Relaxed structures from a DFT study of Al on C's site in SiC (P63mc)

They can include metastable forms and reference structures, such as a clean host or a free molecule. Learned potentials proposed many of the starting structures, and made any amorphous part.

A periodic cell (AlC199Si200, charge +1, net moment 2 μB), relaxed in HSE06:
400
Lattice="15.3638 0 0 -7.6819 13.3055 0 0 0 20.1123" pbc="T T T"
Si 6.146 0 -0.001
Si 9.218 0 -0.001
Si 7.682 2.662 0
Si 6.147 5.324 0
Si 9.217 5.324 0
Si 4.611 7.984 0
Si 7.682 7.983 0
Si 10.752 7.984 0
Si -3.074 10.644 0
Si 0 10.645 -0.001
Si 3.074 10.644 0
Si 6.146 10.642 0
Si 9.218 10.642 0
C 6.146 0 1.883
C 9.217 0 1.883
C 1.54 2.659 1.874
C 4.615 2.663 1.875
C 7.682 2.662 1.884
C 10.748 2.663 1.875
C 13.824 2.659 1.874
C 0 5.327 1.874
C 3.077 5.325 1.877
C 6.146 5.323 1.886
C 9.217 5.323 1.886
C 12.287 5.325 1.877
C -4.611 7.984 1.886
C -1.542 7.988 1.875
C 1.541 7.988 1.875
C 4.61 7.984 1.886
C 7.682 7.983 1.886
C -6.146 10.643 1.886
C -3.074 10.644 1.884
C 0 10.645 1.883
C 3.073 10.644 1.884
C 6.146 10.643 1.886
C -4.608 13.299 1.875
C 4.608 13.299 1.875
C 7.682 13.301 1.877
Si 0 1.77 2.491
Si 3.084 1.767 2.487
Si 6.147 1.774 2.508
Si 9.216 1.774 2.508
Si 12.279 1.767 2.487
Si -1.541 4.438 2.491
Si 1.54 4.438 2.491
Si 4.61 4.435 2.508
Si 7.682 4.436 2.513
Si 10.753 4.435 2.508
Si -3.074 7.097 2.508
Si 0 7.11 2.487
Si 3.073 7.097 2.508
Si 6.146 7.097 2.514
Si 9.218 7.097 2.514
Si -4.61 9.757 2.513
Si -1.537 9.759 2.508
Si 1.537 9.759 2.508
Si 4.609 9.757 2.513
Si 7.682 9.757 2.514
Si -6.145 12.417 2.508
Si -3.072 12.417 2.508
Si 0 12.419 2.511
Si 3.071 12.417 2.508
Si 6.145 12.417 2.508
C 0 1.77 4.378
C 3.097 1.76 4.364
C 6.149 1.773 4.401
C 9.214 1.773 4.4
C 12.266 1.76 4.364
C -1.541 4.438 4.378
C 1.54 4.438 4.378
C 4.609 4.435 4.403
C 7.682 4.435 4.406
C 10.754 4.434 4.403
C -3.073 7.097 4.403
C 0 7.125 4.364
C 3.072 7.097 4.403
C 6.145 7.096 4.406
C 9.218 7.096 4.406
C -4.609 9.757 4.406
C -1.537 9.762 4.401
C 1.537 9.762 4.401
C 4.609 9.758 4.406
C 7.682 9.758 4.407
C -6.145 12.419 4.403
C -3.07 12.416 4.401
C 0 12.419 4.403
C 3.069 12.416 4.401
C 6.144 12.419 4.403
Si 0 0.002 5.016
Si 6.147 -0.001 5.021
Si 9.217 -0.001 5.021
Si 1.565 2.644 4.951
Si 13.798 2.644 4.95
Si 4.614 2.657 5.013
Si 7.682 2.66 5.021
Si 10.749 2.657 5.013
Si -3.071 5.321 5.016
Si 3.071 5.321 5.016
Si 6.145 5.322 5.024
Si 9.218 5.322 5.024
Si 0 5.356 4.95
Si -4.609 7.983 5.024
Si -1.536 7.99 5.013
Si 1.535 7.99 5.013
Si 4.609 7.983 5.024
Si 7.682 7.983 5.025
Si -6.146 10.645 5.024
Si -3.072 10.645 5.021
Si 0 10.646 5.021
Si 3.072 10.645 5.021
Si 6.145 10.645 5.024
Si -4.603 13.303 5.013
Si 4.603 13.303 5.013
C 1.589 2.631 6.808
C 13.774 2.631 6.808
C 0 5.383 6.808
C 0 0.006 6.915
C 6.147 -0.001 6.91
C 9.216 -0.001 6.91
C 4.615 2.657 6.905
C 7.682 2.659 6.91
C 10.748 2.657 6.905
C -3.068 5.319 6.915
C 3.068 5.319 6.915
C 6.144 5.322 6.913
C 9.219 5.322 6.913
C -4.608 7.983 6.913
C -1.536 7.99 6.905
C 1.536 7.99 6.905
C 4.608 7.983 6.913
C 7.682 7.983 6.913
C -6.146 10.646 6.913
C -3.071 10.645 6.91
C 0 10.647 6.91
C 3.071 10.645 6.91
C 6.145 10.646 6.913
C -4.603 13.302 6.905
C 4.603 13.302 6.905
Si -0.001 3.548 7.178
Si 1.546 0.89 7.517
Si 4.613 0.885 7.534
Si 7.682 0.886 7.538
Si 10.75 0.885 7.534
Si 13.817 0.89 7.516
Si 3.075 3.538 7.517
Si 6.149 3.547 7.535
Si 9.215 3.547 7.535
Si 12.288 3.538 7.516
Si -1.529 6.217 7.516
Si 1.528 6.217 7.516
Si 4.608 6.209 7.54
Si 7.682 6.21 7.54
Si 10.755 6.209 7.54
Si -3.074 8.874 7.535
Si 0 8.876 7.534
Si 3.073 8.874 7.535
Si 6.146 8.87 7.54
Si 9.218 8.87 7.54
Si -4.607 11.529 7.535
Si -1.536 11.532 7.538
Si 1.535 11.532 7.538
Si 4.606 11.529 7.535
Si 7.682 11.533 7.54
C 1.562 0.842 9.429
C 13.802 0.842 9.428
C 4.616 0.883 9.433
C 7.682 0.886 9.434
C 10.747 0.883 9.433
Al 0 3.548 9.378
C 3.125 3.549 9.428
C 12.239 3.549 9.428
C 6.162 3.551 9.431
C 9.202 3.551 9.431
C 4.61 6.21 9.435
C 7.682 6.211 9.434
C 10.754 6.21 9.435
C -1.563 6.254 9.429
C 1.563 6.254 9.428
C -3.084 8.883 9.431
C 0 8.879 9.433
C 3.083 8.883 9.431
C 6.147 8.87 9.434
C 9.217 8.87 9.434
C -4.604 11.516 9.431
C -1.536 11.532 9.434
C 1.535 11.532 9.434
C 4.603 11.516 9.431
C 7.682 11.531 9.435
Si 4.657 2.652 10.062
Si 7.682 2.657 10.059
Si 10.706 2.652 10.062
Si 3.082 5.328 10.064
Si 6.149 5.325 10.056
Si 9.214 5.325 10.056
Si 12.282 5.328 10.064
Si -1.553 8.03 10.062
Si 1.552 8.03 10.062
Si 4.613 7.986 10.056
Si 7.682 7.983 10.056
Si 10.75 7.986 10.056
Si -3.069 10.647 10.059
Si 3.069 10.647 10.059
Si 6.146 10.64 10.056
Si 9.218 10.64 10.056
Si 0 10.653 10.058
Si -4.577 13.268 10.062
Si -1.53 13.301 10.058
Si 1.529 13.301 10.058
Si 4.577 13.268 10.062
Si 7.682 13.295 10.064
Si 1.818 2.499 10.222
Si 13.545 2.498 10.221
Si 0 5.647 10.221
C 0 0 11.946
C 6.147 -0.001 11.945
C 9.217 -0.001 11.945
C 7.682 2.661 11.944
C -3.073 5.322 11.946
C 3.072 5.322 11.946
C 6.146 5.322 11.942
C 9.218 5.322 11.942
C -4.609 7.984 11.942
C 4.609 7.984 11.942
C 7.682 7.983 11.942
C -6.145 10.645 11.942
C -3.072 10.645 11.944
C 0 10.646 11.945
C 3.072 10.645 11.944
C 6.145 10.645 11.942
C 1.575 2.639 12.042
C 13.789 2.639 12.041
C 4.616 2.657 11.951
C 10.747 2.657 11.951
C 0 5.366 12.041
C -1.537 7.992 11.951
C 1.536 7.992 11.951
C -4.602 13.301 11.951
C 4.602 13.302 11.951
Si 0 1.757 12.605
Si 3.112 1.751 12.636
Si 6.154 1.771 12.581
Si 9.21 1.771 12.581
Si 12.251 1.751 12.635
Si -1.551 4.444 12.605
Si 1.551 4.444 12.605
Si 4.615 4.435 12.579
Si 7.682 4.435 12.574
Si 10.749 4.435 12.579
Si -3.075 7.102 12.579
Si 0 7.142 12.635
Si 3.075 7.102 12.579
Si 6.146 7.097 12.573
Si 9.217 7.097 12.573
Si -4.61 9.757 12.574
Si -1.538 9.766 12.581
Si 1.538 9.766 12.581
Si 4.609 9.757 12.574
Si 7.682 9.756 12.573
Si -6.142 12.414 12.579
Si -3.066 12.413 12.581
Si 0 12.419 12.577
Si 3.066 12.413 12.581
Si 6.142 12.414 12.579
C 0 1.772 14.483
C 3.09 1.764 14.503
C 6.149 1.773 14.469
C 9.215 1.773 14.469
C 12.274 1.764 14.503
C -1.539 4.436 14.483
C 1.538 4.437 14.483
C 4.609 4.434 14.468
C 7.682 4.435 14.464
C 10.754 4.434 14.468
C -3.072 7.098 14.468
C 0 7.116 14.503
C 3.071 7.098 14.468
C 6.145 7.096 14.463
C 9.218 7.096 14.463
C -4.609 9.758 14.464
C -1.537 9.761 14.469
C 1.537 9.761 14.469
C 4.609 9.758 14.464
C 7.682 9.758 14.463
C -6.144 12.419 14.468
C -3.07 12.416 14.469
C 0 12.419 14.466
C 3.07 12.416 14.469
C 6.144 12.419 14.468
Si 6.147 -0.001 15.091
Si 9.216 -0.001 15.091
Si 1.541 2.658 15.101
Si 4.62 2.662 15.104
Si 7.682 2.662 15.091
Si 10.743 2.662 15.103
Si 13.822 2.658 15.101
Si 0 5.328 15.101
Si 3.077 5.325 15.096
Si 6.147 5.324 15.088
Si 9.216 5.324 15.088
Si 12.286 5.325 15.096
Si -1.543 7.993 15.104
Si 1.542 7.993 15.104
Si 4.611 7.984 15.088
Si 7.682 7.983 15.086
Si 10.753 7.984 15.088
Si -3.074 10.644 15.091
Si 0 10.647 15.091
Si 3.073 10.644 15.091
Si 6.146 10.642 15.088
Si 9.218 10.642 15.088
Si -4.604 13.295 15.104
Si 4.604 13.296 15.103
Si 7.682 13.3 15.096
C 6.146 0 16.973
C 9.217 0 16.973
C 1.538 2.66 16.979
C 4.614 2.663 16.981
C 7.682 2.662 16.973
C 10.75 2.663 16.981
C 13.826 2.66 16.979
C 0 5.324 16.979
C 3.075 5.324 16.975
C 6.147 5.323 16.971
C 9.217 5.323 16.971
C 12.288 5.324 16.975
C -4.611 7.984 16.971
C -1.541 7.987 16.981
C 1.54 7.987 16.981
C 4.61 7.984 16.971
C 7.682 7.983 16.97
C -6.146 10.643 16.971
C -3.074 10.644 16.973
C 0 10.645 16.973
C 3.073 10.644 16.973
C 6.146 10.643 16.971
C -4.608 13.3 16.981
C 4.608 13.301 16.981
C 7.682 13.303 16.975
Si 1.537 0.884 17.604
Si 4.611 0.886 17.604
Si 7.682 0.888 17.602
Si 10.753 0.886 17.604
Si 13.827 0.884 17.604
Si 0 3.548 17.604
Si 3.075 3.549 17.604
Si 12.288 3.549 17.604
Si 6.149 3.551 17.604
Si 9.215 3.551 17.604
Si -1.539 6.211 17.604
Si 1.539 6.211 17.604
Si 4.612 6.211 17.602
Si 7.682 6.211 17.601
Si 10.751 6.211 17.602
Si -3.077 8.872 17.604
Si 0 8.873 17.604
Si 3.077 8.872 17.604
Si 6.147 8.87 17.601
Si 9.217 8.87 17.601
Si -4.61 11.527 17.604
Si -1.537 11.531 17.602
Si 1.537 11.531 17.602
Si 4.61 11.527 17.604
Si 7.682 11.528 17.602
C 1.536 0.885 19.49
C 4.61 0.887 19.491
C 7.682 0.888 19.491
C 10.754 0.887 19.491
C 13.827 0.885 19.49
C 0 3.548 19.489
C 3.075 3.549 19.49
C 12.289 3.549 19.49
C 6.148 3.551 19.491
C 9.215 3.551 19.491
C -1.539 6.211 19.49
C 1.538 6.211 19.49
C 4.612 6.211 19.49
C 7.682 6.211 19.491
C 10.752 6.211 19.49
C -3.077 8.872 19.491
C 0 8.871 19.491
C 3.076 8.872 19.491
C 6.146 8.87 19.491
C 9.217 8.87 19.491
C -4.61 11.528 19.491
C -1.537 11.531 19.491
C 1.537 11.531 19.491
C 4.61 11.528 19.491
C 7.682 11.528 19.49
Si 1.538 2.66 20.104
Si 4.613 2.663 20.106
Si 10.751 2.663 20.106
Si 13.826 2.66 20.104
Si 0 5.324 20.104
Si 3.076 5.324 20.107
Si 12.288 5.324 20.107
Si -1.54 7.986 20.106
Si 1.54 7.986 20.106
Si -4.609 13.301 20.106
Si 4.609 13.301 20.106
Si 7.682 13.302 20.107

A periodic cell (AlC199Si200, net moment 1 μB), relaxed in HSE06:
400
Lattice="15.3638 0 0 -7.6819 13.3055 0 0 0 20.1123" pbc="T T T"
Si 6.146 -0.001 -0.001
Si 9.218 -0.001 -0.001
Si 7.682 2.662 0
Si 6.147 5.324 0
Si 9.217 5.324 0
Si 4.611 7.984 0
Si 7.682 7.983 0
Si 10.752 7.984 0
Si -3.074 10.643 -0.001
Si 0 10.644 -0.002
Si 3.074 10.643 -0.001
Si 6.146 10.643 0
Si 9.217 10.643 0
C 6.146 -0.001 1.882
C 9.217 -0.001 1.882
C 1.54 2.659 1.873
C 4.615 2.663 1.874
C 7.682 2.662 1.883
C 10.748 2.663 1.874
C 13.824 2.659 1.873
C 0 5.326 1.873
C 3.077 5.325 1.877
C 6.146 5.324 1.885
C 9.217 5.324 1.885
C 12.287 5.325 1.877
C -4.611 7.984 1.885
C -1.542 7.987 1.874
C 1.541 7.987 1.874
C 4.611 7.984 1.885
C 7.682 7.984 1.886
C -6.146 10.644 1.885
C -3.074 10.644 1.883
C 0 10.645 1.882
C 3.073 10.644 1.883
C 6.146 10.644 1.885
C -4.608 13.299 1.875
C 4.608 13.299 1.875
C 7.682 13.302 1.878
Si 0 1.771 2.496
Si 3.083 1.768 2.49
Si 6.147 1.774 2.509
Si 9.216 1.774 2.509
Si 12.28 1.768 2.49
Si -1.541 4.437 2.494
Si 1.54 4.437 2.494
Si 4.61 4.435 2.51
Si 7.682 4.435 2.514
Si 10.753 4.435 2.51
Si -3.074 7.097 2.509
Si 0 7.109 2.488
Si 3.073 7.097 2.509
Si 6.146 7.097 2.515
Si 9.217 7.097 2.515
Si -4.61 9.758 2.514
Si -1.538 9.759 2.509
Si 1.537 9.759 2.509
Si 4.61 9.758 2.514
Si 7.682 9.758 2.515
Si -6.146 12.419 2.511
Si -3.072 12.417 2.509
Si 0 12.418 2.511
Si 3.072 12.417 2.509
Si 6.145 12.419 2.511
C 0 1.773 4.381
C 3.096 1.762 4.365
C 6.15 1.772 4.399
C 9.214 1.772 4.398
C 12.267 1.762 4.365
C -1.541 4.439 4.378
C 1.541 4.439 4.378
C 4.61 4.435 4.402
C 7.682 4.435 4.405
C 10.754 4.435 4.402
C -3.073 7.098 4.402
C 0 7.124 4.364
C 3.073 7.098 4.402
C 6.146 7.097 4.406
C 9.218 7.097 4.407
C -4.61 9.759 4.406
C -1.538 9.762 4.4
C 1.537 9.762 4.4
C 4.61 9.759 4.405
C 7.682 9.759 4.407
C -6.146 12.421 4.404
C -3.07 12.416 4.4
C 0 12.418 4.401
C 3.07 12.416 4.4
C 6.145 12.421 4.404
Si 0 0.007 5.023
Si 3.078 0 5.017
Si 6.146 -0.001 5.022
Si 9.217 -0.001 5.022
Si 12.285 0 5.017
Si 1.565 2.648 4.963
Si 13.798 2.647 4.963
Si 4.615 2.657 5.015
Si 7.682 2.659 5.022
Si 10.749 2.657 5.015
Si -3.071 5.321 5.02
Si 3.071 5.321 5.02
Si 6.145 5.322 5.026
Si 9.218 5.322 5.026
Si 0 5.354 4.957
Si -4.61 7.984 5.026
Si -1.536 7.989 5.014
Si 1.535 7.989 5.014
Si 4.609 7.985 5.026
Si 7.682 7.985 5.027
Si -6.146 10.648 5.027
Si -3.072 10.646 5.023
Si 0 10.646 5.022
Si 3.072 10.646 5.023
Si 6.145 10.648 5.027
C 1.59 2.637 6.815
C 13.773 2.637 6.814
C 0 5.386 6.809
C 0 0.012 6.916
C 3.079 0 6.906
C 12.283 -0.001 6.905
C 4.619 2.657 6.902
C 7.682 2.658 6.907
C 10.744 2.657 6.902
C -3.07 5.321 6.914
C 3.071 5.321 6.914
C 6.146 5.322 6.914
C 9.218 5.322 6.914
C -4.61 7.985 6.913
C -1.537 7.99 6.904
C 1.537 7.991 6.904
C 4.61 7.985 6.913
C 7.682 7.986 6.913
C -6.146 10.649 6.914
C -3.072 10.646 6.909
C 0 10.645 6.909
C 3.071 10.646 6.909
C 6.146 10.649 6.914
C -1.534 13.303 6.909
C 1.533 13.303 6.909
Si -0.001 3.555 7.208
Si 1.547 0.898 7.53
Si 4.614 0.886 7.538
Si 7.681 0.885 7.539
Si 10.749 0.886 7.538
Si 13.815 0.897 7.53
Si 3.083 3.539 7.53
Si 6.151 3.545 7.539
Si 9.212 3.545 7.539
Si 12.28 3.538 7.53
Si -1.529 6.214 7.52
Si 1.529 6.215 7.52
Si 4.609 6.21 7.542
Si 7.682 6.211 7.542
Si 10.755 6.21 7.542
Si -3.074 8.874 7.536
Si 0 8.873 7.535
Si 3.073 8.875 7.536
Si 6.146 8.875 7.541
Si 9.217 8.874 7.542
Si -4.606 11.533 7.539
Si -1.536 11.532 7.539
Si 1.535 11.531 7.539
Si 4.605 11.533 7.539
Si 7.682 11.541 7.544
C 1.576 0.847 9.433
C 13.784 0.842 9.432
C 4.623 0.882 9.434
C 7.681 0.884 9.434
C 10.739 0.881 9.434
Al -0.003 3.51 9.409
C 9.186 3.55 9.432
C 3.193 3.552 9.428
C 6.178 3.55 9.432
C 12.17 3.55 9.428
C 4.616 6.217 9.435
C 7.682 6.216 9.434
C 10.749 6.216 9.435
C -1.565 6.251 9.427
C 1.569 6.255 9.426
C -3.083 8.883 9.431
C 0 8.874 9.433
C 3.084 8.884 9.431
C 6.149 8.876 9.434
C 9.216 8.876 9.434
C -4.6 11.518 9.433
C -1.535 11.529 9.434
C 1.534 11.528 9.434
C 4.598 11.516 9.433
C 7.682 11.542 9.436
Si -0.001 0.017 10.056
Si 4.674 2.657 10.059
Si 7.682 2.658 10.058
Si 10.69 2.656 10.059
Si 3.091 5.319 10.056
Si 6.152 5.323 10.054
Si 9.212 5.323 10.054
Si 12.275 5.317 10.056
Si -1.554 8.021 10.059
Si 1.556 8.023 10.059
Si 4.616 7.988 10.055
Si 7.682 7.988 10.055
Si 10.748 7.988 10.055
Si -6.146 10.65 10.055
Si -3.071 10.646 10.057
Si 0 10.648 10.057
Si 3.07 10.646 10.057
Si 6.146 10.65 10.055
Si -4.584 13.28 10.059
Si -1.53 13.3 10.057
Si 1.529 13.299 10.057
Si 4.582 13.278 10.059
Si 1.815 2.563 10.192
Si 13.549 2.558 10.191
Si 0.004 5.629 10.199
C 0 0.006 11.944
C 7.682 2.658 11.946
C 3.075 5.321 11.943
C 6.147 5.322 11.942
C 9.217 5.322 11.942
C 12.289 5.32 11.943
C -4.61 7.984 11.942
C -1.537 7.987 11.949
C 1.537 7.988 11.949
C 4.61 7.984 11.942
C 7.682 7.985 11.941
C -6.146 10.647 11.942
C -3.071 10.642 11.944
C 0 10.642 11.945
C 3.071 10.642 11.944
C 6.145 10.647 11.942
C -1.534 13.301 11.946
C 1.533 13.301 11.946
C 1.591 2.635 12.048
C 13.772 2.634 12.048
C 4.624 2.654 11.953
C 10.739 2.654 11.953
C 0 5.355 12.027
C -4.599 13.299 11.951
C 4.598 13.299 11.951
Si -0.001 1.771 12.589
Si 3.11 1.753 12.629
Si 6.154 1.769 12.581
Si 9.209 1.769 12.581
Si 12.253 1.753 12.629
Si -1.552 4.431 12.595
Si 1.552 4.432 12.596
Si 4.615 4.43 12.575
Si 7.682 4.433 12.572
Si 10.748 4.43 12.575
Si -3.076 7.096 12.574
Si 0 7.13 12.624
Si 3.076 7.097 12.574
Si 6.147 7.096 12.57
Si 9.217 7.096 12.57
Si -4.61 9.758 12.571
Si -1.538 9.761 12.578
Si 1.538 9.761 12.578
Si 4.61 9.758 12.571
Si 7.682 9.759 12.57
Si -6.143 12.421 12.574
Si -3.068 12.412 12.578
Si 0 12.415 12.576
Si 3.067 12.412 12.578
Si 6.142 12.421 12.574
C 0 1.773 14.478
C 3.095 1.761 14.505
C 6.15 1.77 14.471
C 9.213 1.77 14.471
C 12.268 1.761 14.505
C -1.539 4.436 14.48
C 1.539 4.437 14.481
C 4.61 4.432 14.468
C 7.682 4.433 14.464
C 10.753 4.432 14.468
C -3.073 7.096 14.466
C 0 7.112 14.497
C 3.073 7.096 14.466
C 6.146 7.096 14.462
C 9.218 7.095 14.462
C -4.61 9.757 14.463
C -1.537 9.758 14.468
C 1.537 9.758 14.468
C 4.609 9.757 14.463
C 7.682 9.758 14.462
C -6.144 12.42 14.467
C -3.069 12.414 14.469
C 0 12.415 14.467
C 3.069 12.414 14.469
C 6.143 12.42 14.467
Si 1.543 2.656 15.093
Si 4.62 2.659 15.102
Si 7.682 2.66 15.09
Si 10.743 2.659 15.102
Si 13.82 2.656 15.093
Si 0 5.324 15.096
Si 3.076 5.322 15.092
Si 6.147 5.322 15.085
Si 9.217 5.322 15.085
Si 12.287 5.322 15.091
Si -1.542 7.989 15.098
Si 1.542 7.989 15.098
Si 4.611 7.983 15.085
Si 7.682 7.983 15.083
Si 10.753 7.983 15.084
Si -6.146 10.644 15.084
Si -3.073 10.643 15.088
Si 0 10.644 15.089
Si 3.073 10.643 15.088
Si 6.146 10.644 15.084
Si -7.682 13.304 15.09
Si -4.603 13.296 15.101
Si -1.535 13.302 15.09
Si 1.534 13.302 15.09
Si 4.603 13.296 15.101
C 1.538 2.659 16.976
C 4.615 2.662 16.981
C 7.682 2.661 16.974
C 10.748 2.662 16.982
C 13.825 2.659 16.976
C 0 5.323 16.977
C 3.075 5.323 16.974
C 6.147 5.323 16.97
C 9.217 5.323 16.97
C 12.288 5.323 16.974
C -1.54 7.985 16.978
C 1.54 7.985 16.978
C 4.611 7.983 16.97
C 7.682 7.983 16.969
C 10.753 7.983 16.97
C -3.074 10.643 16.972
C 0 10.643 16.973
C 3.073 10.642 16.972
C 6.146 10.643 16.97
C 9.218 10.643 16.97
C -4.608 13.299 16.981
C -1.536 13.304 16.974
C 1.535 13.304 16.974
C 4.608 13.299 16.981
C 7.682 13.303 16.973
Si 1.537 0.884 17.601
Si 4.61 0.885 17.603
Si 7.682 0.887 17.601
Si 10.753 0.885 17.603
Si 13.827 0.884 17.601
Si 0 3.546 17.6
Si 3.075 3.548 17.601
Si 12.288 3.548 17.601
Si 6.149 3.55 17.604
Si 9.215 3.55 17.604
Si -1.539 6.209 17.601
Si 1.538 6.209 17.601
Si 4.612 6.21 17.6
Si 7.682 6.21 17.599
Si 10.752 6.21 17.6
Si -3.077 8.87 17.602
Si 0 8.87 17.601
Si 3.076 8.87 17.602
Si 6.146 8.87 17.599
Si 9.217 8.87 17.599
Si -4.61 11.527 17.603
Si -1.537 11.53 17.601
Si 1.537 11.53 17.601
Si 4.61 11.527 17.603
Si 7.682 11.529 17.599
C 1.536 0.885 19.489
C 4.61 0.886 19.491
C 7.682 0.887 19.491
C 10.753 0.886 19.491
C 13.827 0.885 19.489
C 0 3.548 19.488
C 3.074 3.549 19.489
C 12.289 3.549 19.489
C 6.148 3.551 19.491
C 9.215 3.551 19.491
C -1.538 6.21 19.488
C 1.538 6.21 19.488
C 4.612 6.211 19.489
C 7.682 6.211 19.49
C 10.752 6.211 19.489
C -3.077 8.871 19.489
C 0 8.87 19.49
C 3.076 8.871 19.489
C 6.146 8.87 19.49
C 9.217 8.87 19.49
C -4.61 11.527 19.49
C -1.537 11.53 19.491
C 1.537 11.53 19.491
C 4.61 11.527 19.49
C 7.682 11.529 19.489
Si 1.537 2.66 20.105
Si 4.612 2.663 20.106
Si 10.751 2.663 20.106
Si 13.826 2.66 20.105
Si 0 5.323 20.104
Si 3.076 5.323 20.107
Si 12.288 5.323 20.107
Si -1.54 7.985 20.106
Si 1.54 7.985 20.105
Si -4.609 13.301 20.106
Si 4.609 13.301 20.106
Si 7.682 13.303 20.108
